Relaxed structures: amorphous Y44Hf36Al20 oxide

A learned potential made each cell by melting and quenching, and DFT then relaxed it at 0 K.

A cell of the glass, with its volume free (Al8Hf13O62Y16), relaxed in r2SCAN+rVV10:
99
Lattice="10.8232 0 0 0 10.8232 0 0 0 10.8232" pbc="T T T"
O 6.532 1.808 0.102
O 9.774 4.634 0.212
O 1.759 4.95 0.319
O 4.682 10.678 0.27
O 0.288 7.995 0.438
O 4.688 5.817 0.635
Y 5.859 3.79 0.737
O 3.613 3.303 0.84
O 8.736 6.856 0.843
O 7.401 9.748 0.84
O 1.054 2.458 1.037
Y 2.141 6.991 1.02
Hf 9.301 8.798 1.158
Al 5.362 7.306 1.338
O 10.545 10.34 1.323
O 2.256 10.746 1.279
Al 3.689 9.717 1.434
Hf 6.163 0.498 1.579
Y 10.097 1.521 1.876
O 3.928 8.062 2.029
Hf 2.043 3.882 2.102
Hf 9.25 5.235 2.128
O 7.404 4.402 2.231
O 6.593 7.386 2.54
O 7.927 0.957 2.584
O 0.548 5.237 2.622
O 5.46 2.194 2.677
O 4.743 10.406 2.835
O 1.336 7.792 3.06
O 9.57 3.302 3.221
O 9.048 9.052 3.191
O 3.102 5.284 3.304
O 2.023 2.702 3.839
Y 7.22 2.892 3.826
O 9.083 6.31 3.891
Al 8.424 10.702 3.877
Y 3.727 1.213 4.034
Hf 7.681 7.753 4.091
O 10.122 0.361 4.161
Hf 1.509 6.276 4.259
Y 0.641 9.426 4.331
O 2.599 10.204 4.454
O 7.176 9.791 4.727
Al 10.039 3.53 4.869
Y 4.535 5.3 5.037
Y 4.257 8.935 4.984
O 8.119 1.302 5.227
O 5.947 7.127 5.157
O 0.541 4.648 5.325
O 5.976 3.712 5.521
O 3.135 6.991 5.45
Al 1.699 3.061 5.609
O 8.575 4.159 5.6
O 5.104 1.057 5.718
O 0.569 7.431 5.784
Al 9.835 0.819 5.961
O 10.75 2.347 5.95
O 3.11 4.069 6.151
O 8.423 7.753 6.216
O 2.406 1.601 6.383
Y 9.788 5.995 6.4
O 0.219 10.366 6.44
Hf 6.754 0.257 6.482
O 5.694 9.378 6.696
Hf 7.283 3.878 7.132
Hf 6.537 7.589 7.067
O 3.088 9.337 7.09
O 8.769 0.193 7.363
Y 4.15 2.578 7.497
O 6.243 5.556 7.471
Hf 1.889 0.028 7.582
Y 2.272 7.367 7.623
O 6.695 2.063 7.777
Y 9.783 8.919 7.893
O 4.74 7.518 8.077
O 8.962 4.394 8.228
O 10.235 6.724 8.394
O 3.679 0.707 8.601
O 1.025 9.049 8.615
O 7.667 7.543 8.841
O 6.647 10.131 8.902
Y 4.532 9.546 9.049
O 2.265 3.122 9.121
O 3.097 6.012 9.207
O 4.731 4 9.334
O 1.135 0.663 9.44
Hf 5.239 6.053 9.406
Y 7.962 0.995 9.471
Hf 8.831 5.884 9.748
Y 0.188 3.196 9.94
O 9.106 9.429 9.932
Al 3.065 4.412 10.037
Al 7.265 8.893 10.026
O 6.995 5.157 10.095
O 5.761 7.962 10.528
Y 2.984 1.454 10.631
O 9.517 1.828 10.615
O 2.866 8.816 10.589
Hf 1.041 9.77 10.628

A cell of the glass, with its volume free (Al7Hf14O64Y17), relaxed in r2SCAN+rVV10:
102
Lattice="11.0949 0 0 0 11.0949 0 0 0 11.0949" pbc="T T T"
O 7.537 2.172 0.3
Y 8.621 4.106 0.344
O 3.942 9.064 0.33
O 7.655 6.197 0.442
Al 0.294 1.93 0.462
O 1.738 7.385 0.668
Y 3.563 1.793 0.762
Y 6.159 10.024 0.829
Y 1.181 5.03 0.912
Hf 2.012 9.358 1.284
O 5.254 3.012 1.435
Y 4.085 6.998 1.421
Y 9.618 10.606 1.44
O 1.444 2.853 1.558
O 8.963 8.279 1.581
O 2.247 0.231 1.751
O 3.134 5.049 1.831
O 6.041 8.101 1.878
O 5.206 0.491 1.983
Al 7.086 6.74 2.064
O 7.739 0.098 2.229
O 10.797 1.286 2.166
Hf 6.826 1.9 2.163
O 10.637 5.462 2.287
O 0.255 9.041 2.385
O 8.396 3.419 2.535
O 6.171 5.267 2.484
Hf 4.419 4.06 2.93
Hf 10.096 7.263 2.867
O 3.262 8.918 2.921
Al 1.439 1.481 2.987
O 3.323 2.217 3.157
O 8.258 6.45 3.378
Y 10.538 3.64 3.576
Y 3.916 0.129 3.695
O 4.47 6.471 3.798
O 6.157 2.985 3.917
Hf 7.45 4.597 4.018
O 1.697 0.02 4.257
Al 4.102 8.109 4.327
O 0.876 2.36 4.489
Y 1.15 9.002 4.56
O 10.411 7.765 4.744
O 0.479 5.076 4.93
O 4.004 4.149 4.995
O 5.623 0.778 5.104
O 9.064 4.173 5.135
O 2.577 7.566 5.078
O 4.245 9.667 5.329
Al 4.612 5.823 5.52
O 6.241 5.027 5.639
Hf 5.282 2.666 5.903
Y 1.96 3.884 5.878
O 5.212 7.539 5.989
Y 10.151 6.037 6.217
O 3.246 1.902 6.329
Y 1.367 0.66 6.383
O 7.215 2.823 6.59
O 1.657 9.446 6.623
Hf 5.594 10.617 6.643
O 3.393 5.979 6.883
O 8.044 6.543 6.877
Hf 3.16 8.098 6.937
Y 9.291 2.296 7
O 0.327 2.685 7.075
O 7.323 9.718 7.176
Hf 7.203 4.666 7.507
Hf 6.653 7.774 7.475
O 5.122 3.625 7.741
O 5.213 1.067 7.782
O 9.238 4.262 7.891
O 10.906 0.213 8.024
O 0.309 6.268 7.979
O 4.734 9.202 7.99
O 2.362 3.716 8.103
O 5.819 6.101 8.295
O 2.514 0.179 8.445
Hf 3.375 2.063 8.48
O 8.196 1.328 8.606
Y 0.287 4.116 8.86
O 2.681 7.913 8.917
Y 9.072 10.534 8.935
Y 3.794 5.195 8.971
Al 0.89 0.235 9.507
Y 6.364 2.16 9.527
O 7.311 7.642 9.467
O 10.318 8.63 9.526
O 7.164 4.411 9.642
Hf 3.576 9.838 9.603
Hf 0.831 7.293 9.668
O 4.235 2.943 10.03
O 1.754 5.405 9.979
Al 6.488 6.08 10.071
O 1.636 1.764 10.185
O 4.836 0.203 10.311
O 1.627 9.907 10.411
O 10.584 0.451 10.712
O 4.893 6.139 10.735
O 10.335 6.302 10.713
Hf 8.914 7.784 10.709
O 8.168 9.849 10.821
O 10.61 3.434 10.91

A cell of the glass, with its volume free (Al8Hf13O62Y16), relaxed in r2SCAN+rVV10:
99
Lattice="10.815 0 0 0 10.815 0 0 0 10.815" pbc="T T T"
O 8.604 6.726 0.107
O 7.405 2.95 0.151
Al 0.574 3.916 0.231
O 6.948 8.656 0.228
O 8.027 0.314 0.28
O 3.647 0.913 0.433
Al 3.451 7.812 0.417
O 10.773 2.147 0.878
O 10.593 7.97 1.051
O 4.451 9.039 1.096
O 1.332 10.326 1.253
Y 4.006 2.925 1.39
O 2.174 7.15 1.434
O 0.369 4.645 1.855
O 9.04 9.655 1.91
Y 9.418 6.116 2.018
O 5.741 6.576 2.004
O 6.097 0.098 2.062
Al 7.927 0.298 2.148
Y 3.306 10.478 2.244
O 3.282 4.714 2.398
Y 6.468 8.537 2.539
O 8.592 1.878 2.624
O 5.751 3.788 2.564
Hf 0.119 9.29 2.619
O 1.804 2.474 2.67
Hf 10.587 2.462 2.879
Hf 1.721 5.809 2.922
O 3.978 1.567 3.315
O 10.807 0.465 3.365
Hf 4.966 5.374 3.412
O 8.311 7.253 3.43
O 0.151 7.111 3.467
O 9.564 4.197 3.747
Y 7.474 3.449 3.902
O 4.621 9.186 3.911
O 1.897 9.509 3.946
O 7.531 10.336 3.9
O 3.135 6.779 4.242
Y 5.511 0.399 4.345
Hf 2.599 2.645 4.467
O 1.298 4.611 4.626
Al 3.211 8.515 4.713
O 10.102 9.351 4.676
O 6.403 5.314 4.802
O 3.951 4.035 5.02
O 0.509 2.21 5.058
O 6.289 2.202 5.102
Hf 9.618 7.303 5.113
Hf 0.838 0.128 5.206
Al 8.515 9.868 5.214
O 2.717 0.897 5.612
Hf 10.305 3.951 5.745
O 8.653 2.894 5.96
O 8.016 8.325 5.993
Y 2.095 6.013 6.233
O 9.122 5.682 6.303
O 0.421 7.458 6.304
O 5.798 0.119 6.507
O 3.047 8.609 6.461
O 8.439 0.129 6.586
Al 4.589 3.982 6.648
Hf 7.157 1.773 6.864
Y 6.942 5.815 6.884
O 0.135 10.564 7.027
O 6.229 3.652 7.249
O 4.395 5.649 7.196
O 0.538 4.536 7.343
Y 3.919 0.754 7.729
O 3.542 3.032 7.671
Y 6.901 9.388 7.704
Y 1.156 8.781 8.042
Al 9.581 0.25 8.115
O 2.192 6.625 8.237
O 6.331 7.389 8.274
Y 4.126 7.722 8.273
O 8.602 1.79 8.488
O 5.937 1.485 8.777
Y 9.932 5.605 8.823
O 4.957 9.728 8.812
O 2.227 0.117 8.862
O 8.684 9.665 8.87
O 7.512 5.086 8.976
Y 2.935 4.729 9.209
Hf 6.382 3.394 9.401
O 10.52 7.782 9.389
O 10.534 0.558 9.654
O 2.272 8.414 10.034
O 9.911 3.851 10.074
O 4.249 6.64 10.206
O 4.812 4.048 10.335
O 1 5.552 10.304
Hf 1.575 0.905 10.537
Hf 9.085 1.963 10.47
O 2.05 3.032 10.507
Y 6.445 6.495 10.494
Al 0.98 7.325 10.685
Hf 8.964 8.839 10.729
Y 5.728 10.652 10.68

A cell of the glass, with its volume free (Al7Hf14O64Y17), relaxed in r2SCAN+rVV10:
102
Lattice="10.9755 0 0 0 10.9755 0 0 0 10.9755" pbc="T T T"
O 1.535 2.683 0.024
Y 3.215 6.751 0.187
Hf 1.384 9.589 0.243
Al 7.954 0.966 0.416
Y 3.39 1.577 0.425
O 9.715 0.7 0.501
O 4.592 3.391 0.781
O 5.29 6.342 0.768
O 7.058 4.663 0.968
O 10.632 9.004 1.004
O 10.25 3.376 1.138
O 7.698 7.941 1.332
O 7.113 2.135 1.386
Hf 1.179 4.179 1.39
O 2.395 8.303 1.528
O 1.756 0.151 1.56
O 7.562 10.656 1.741
O 4.783 0.736 1.92
O 2.99 5.298 1.927
Hf 4.976 4.776 2.14
Y 10.95 1.197 2.448
Y 8.404 3.72 2.423
Y 9.993 7.307 2.427
Al 6.426 0.946 2.605
Y 3.511 10.106 2.632
O 5.024 8.527 2.734
O 0.424 5.384 2.9
Hf 6.978 8.996 2.879
O 1.617 2.788 2.976
O 8.609 5.818 3.035
Y 2.129 6.952 3.339
O 4.386 3.164 3.644
O 8.85 8.798 3.648
O 6.397 4.693 3.685
O 10.01 2.901 3.784
O 6.203 10.637 3.877
O 7.166 1.96 4.013
Al 2.926 2.277 4.131
O 4.162 6.304 4.139
O 0.321 7.854 4.175
O 2.83 0.507 4.33
O 10.437 0.285 4.42
O 3.02 8.738 4.4
O 6.578 7.671 4.533
Al 4.773 8.014 4.495
Hf 0.497 4.07 4.723
Hf 7.663 5.959 4.785
Al 9.541 9.827 4.841
Hf 5.914 3.189 5.076
O 1.71 5.765 5.281
O 2.205 3.161 5.503
O 9.668 5.974 5.507
Y 9.082 1.957 5.568
Al 3.474 5.563 5.587
O 4.917 9.468 5.731
O 7.658 4.071 5.773
O 8.258 10.64 5.815
Hf 6.249 0.057 5.855
O 4.776 1.539 5.936
Hf 3.027 10.185 5.906
Hf 0.161 7.207 6.115
O 4.627 4.384 6.229
O 10.425 3.584 6.303
O 10.009 8.928 6.29
O 3.872 6.861 6.717
O 1.568 8.897 6.706
O 7.252 6.466 6.823
O 7.142 1.728 6.937
O 2.155 0.621 7.251
Y 3.537 2.663 7.442
Y 8.922 4.888 7.506
Y 8.118 8.384 7.499
Y 0.075 10.538 7.611
O 6.562 10.149 7.744
O 9.826 1.346 7.82
O 1.26 6.394 7.798
Y 5.46 5.803 8.001
O 9.772 6.954 7.993
O 3.649 9.681 8.014
Hf 2.698 7.789 8.076
Hf 7.991 0.635 8.421
O 4.696 3.979 8.831
O 9.225 9.909 8.784
Al 2.809 0.008 8.92
O 3.865 1.387 9.232
O 10.332 4.438 9.178
O 7.218 5.156 9.296
O 4.291 7.339 9.296
Y 5.385 9.474 9.526
Hf 10.97 6.282 9.557
O 7.094 8.008 9.586
O 1.107 10.84 9.552
O 1.544 7.995 9.83
O 8.117 2.125 9.853
Y 10.504 2.404 10.053
O 7.092 10.855 10.217
Y 6.253 3.385 10.304
O 3.44 10.178 10.593
O 1.318 5.578 10.925
O 9.431 6.762 10.85
Y 8.771 9.288 10.891
Hf 7.327 6.409 10.966

A cell of the glass, with its volume free (Al8Hf13O62Y16), relaxed in r2SCAN+rVV10:
99
Lattice="10.8652 0 0 0 10.8652 0 0 0 10.8652" pbc="T T T"
O 3.032 3.37 0.001
O 5.346 4.571 0.043
O 7.175 7.259 0.188
O 0.603 2.728 0.293
O 2.238 5.66 0.279
O 5.662 1.637 0.434
Hf 9.121 6.309 0.409
O 4.568 6.991 0.581
O 9.407 8.241 0.862
O 6.579 9.869 0.87
O 9.56 0.297 1.266
Hf 10.838 9.508 1.313
O 3.688 10.768 1.31
Y 2.272 1.772 1.478
Hf 3.831 4.973 1.491
Y 7.407 1.102 1.62
Y 9.976 3.584 1.728
O 8.185 5.055 1.72
O 1.624 8.144 1.676
O 10.684 5.694 1.893
Y 6.32 7.963 1.99
O 1.255 10.822 2.382
O 3.612 3.213 2.526
Al 1.079 6.63 2.662
Hf 2.951 9.54 2.711
O 5.519 5.754 2.757
Al 6.958 4.781 2.899
O 2.703 5.967 2.985
O 0.813 2.627 3.104
O 6.484 3.095 3.112
O 8.88 2.176 3.177
O 4.65 8.57 3.309
O 6.397 0.477 3.433
O 10.159 9.378 3.351
Y 10.326 0.614 3.629
Y 4.772 1.859 3.833
O 7.617 8.193 3.761
O 3.416 0.101 4.162
O 0.214 6.846 4.273
Al 7.791 2.873 4.364
O 7.957 4.661 4.4
O 1.977 8.849 4.445
Y 4.306 6.614 4.504
Y 6.222 9.666 4.749
Al 1.09 2.619 4.831
Hf 9.256 8.587 4.928
O 1.017 0.858 5.234
Al 2.167 10.374 5.293
O 10.374 3.165 5.484
Y 9.748 5.351 5.451
Al 1.254 7.561 5.617
O 8.414 10.251 5.554
O 4.546 4.845 5.734
O 4.575 2.064 5.949
O 5.743 7.59 5.937
O 7.27 2.426 5.954
O 8.562 7.033 6.218
O 2.952 7.234 6.188
O 1.94 3.214 6.253
O 0.073 8.734 6.306
O 0.716 6.047 6.661
O 5.681 10.319 6.694
Hf 5.676 3.555 6.763
Al 6.976 6.855 6.983
O 2.621 10.16 6.984
Y 2.88 5.231 7.232
Y 7.562 0.528 7.426
Y 3.091 1.485 7.447
Hf 0.134 3.018 7.457
Y 4.475 8.695 7.515
O 9.581 4.608 7.708
O 6.613 5.231 7.666
O 4.113 3.544 8.129
O 9.308 2.114 8.197
Y 0.607 9.695 8.24
O 0.94 1.346 8.277
O 6.553 7.767 8.483
O 6.502 2.648 8.597
O 1.308 4.305 8.65
Hf 10.757 6.156 8.574
O 9.333 10.337 8.677
O 4.023 6.506 8.846
O 1.359 7.568 8.985
Hf 8.192 3.608 9.063
O 6.572 10.601 9.223
O 9.401 7.326 9.287
O 3.93 1.088 9.392
O 3.893 9.125 9.696
Hf 5.98 6.219 9.823
Y 7.972 9.022 9.878
Hf 4.807 2.852 9.956
O 7.817 5.276 9.967
Y 10.201 1.113 10.062
O 10.528 5.074 10.321
Hf 2.935 7.433 10.293
Al 1.405 4.201 10.441
O 0.67 10.185 10.43
Hf 5.034 10.638 10.545
O 8.635 2.642 10.819

A cell of the glass, with its volume free (Al7Hf14O64Y17), relaxed in r2SCAN+rVV10:
102
Lattice="11.0398 0 0 0 11.0398 0 0 0 11.0398" pbc="T T T"
O 10.638 2.455 0.018
Y 0.459 4.752 0.241
O 9.259 5.634 0.436
O 2.925 1.708 0.603
Y 6.645 1.32 0.947
O 6.647 5.043 0.909
O 4.135 6.488 0.924
Y 2.472 10.402 1.089
O 0.605 0.533 1.168
O 0.707 6.731 1.22
Y 5.891 8.647 1.163
O 8.778 0.255 1.338
O 8.084 8.624 1.385
Hf 9.89 7.504 1.452
Hf 10.027 1.663 1.937
O 2.049 4.23 1.873
O 8.12 2.64 2.03
Hf 8.386 4.626 1.997
Al 5.338 5.627 1.951
Hf 3.332 2.563 2.347
O 10.364 3.806 2.297
O 6.248 10.458 2.434
Y 2.458 6.897 2.493
O 3.556 0.338 2.743
O 5.306 2.083 2.738
O 2.325 9.014 2.73
O 5.908 7.123 2.789
O 9.018 6.352 3.017
O 10.321 8.748 3.018
O 4.337 4.684 3.095
Y 8.441 10.06 3.24
O 1.724 2.159 3.441
O 7.032 4.808 3.496
Al 5.197 0.26 3.578
Hf 0.867 4.198 3.566
O 9.685 0.895 3.745
O 0.883 6.135 3.907
Hf 7.215 6.672 4.268
Y 2.411 10.456 4.448
Y 6.393 3.06 4.522
O 8.175 8.427 4.69
O 6.44 0.859 4.777
Al 3.895 5.19 4.78
Y 10.325 7.304 4.769
O 4.572 9.88 4.765
O 3.561 6.921 4.856
O 2.5 4.164 4.973
O 0.043 3.2 5.108
O 3.634 1.303 5.271
Hf 9.708 1.787 5.56
Hf 1.96 2.298 5.64
O 0.757 0.618 5.687
O 8.303 3.21 5.673
O 8.66 6.015 5.699
O 5.171 4.502 5.78
O 6.094 7.147 5.882
Hf 4.438 8.329 6.071
O 9.157 10.996 6.38
Y 5.273 0.527 6.591
O 2.596 9.67 6.641
O 10.253 8.359 6.781
Y 7.939 8.065 6.894
O 0.079 5.463 7.036
O 6.003 9.471 7.032
Hf 9.224 4.662 7.136
Y 0.112 10.288 7.288
O 10.137 2.627 7.429
O 2.194 2.635 7.548
Al 4.856 4.443 7.518
O 5.164 2.729 7.832
Al 8.366 0.04 7.918
O 7.016 1.066 7.907
O 3.256 5.094 7.885
O 4.114 8.17 8.195
Hf 1.382 4.402 8.25
O 8.673 6.419 8.27
O 7.895 3.763 8.633
O 7.913 9.518 8.638
O 4.409 11.014 8.626
O 5.578 5.332 8.849
Y 10.799 7.172 8.79
O 0.982 8.961 8.819
Hf 2.781 9.719 8.804
O 9.8 0.365 8.953
Al 6.619 2.433 9.019
Hf 5.795 9.439 9.113
O 10.414 4.429 9.231
Y 3.598 2.008 9.367
Hf 9.55 2.517 9.356
O 1.546 5.986 9.608
O 1.886 0.388 9.684
Y 3.883 6.512 9.695
Y 7.393 5.757 9.934
O 1.731 3.229 9.991
O 6.143 7.696 10.102
O 7.928 1.82 10.233
O 5.463 2.364 10.403
O 9.994 8.231 10.585
O 3.699 9.19 10.603
Y 8.798 10.005 10.662
O 6.477 10.372 10.749
Al 1.226 1.644 10.864
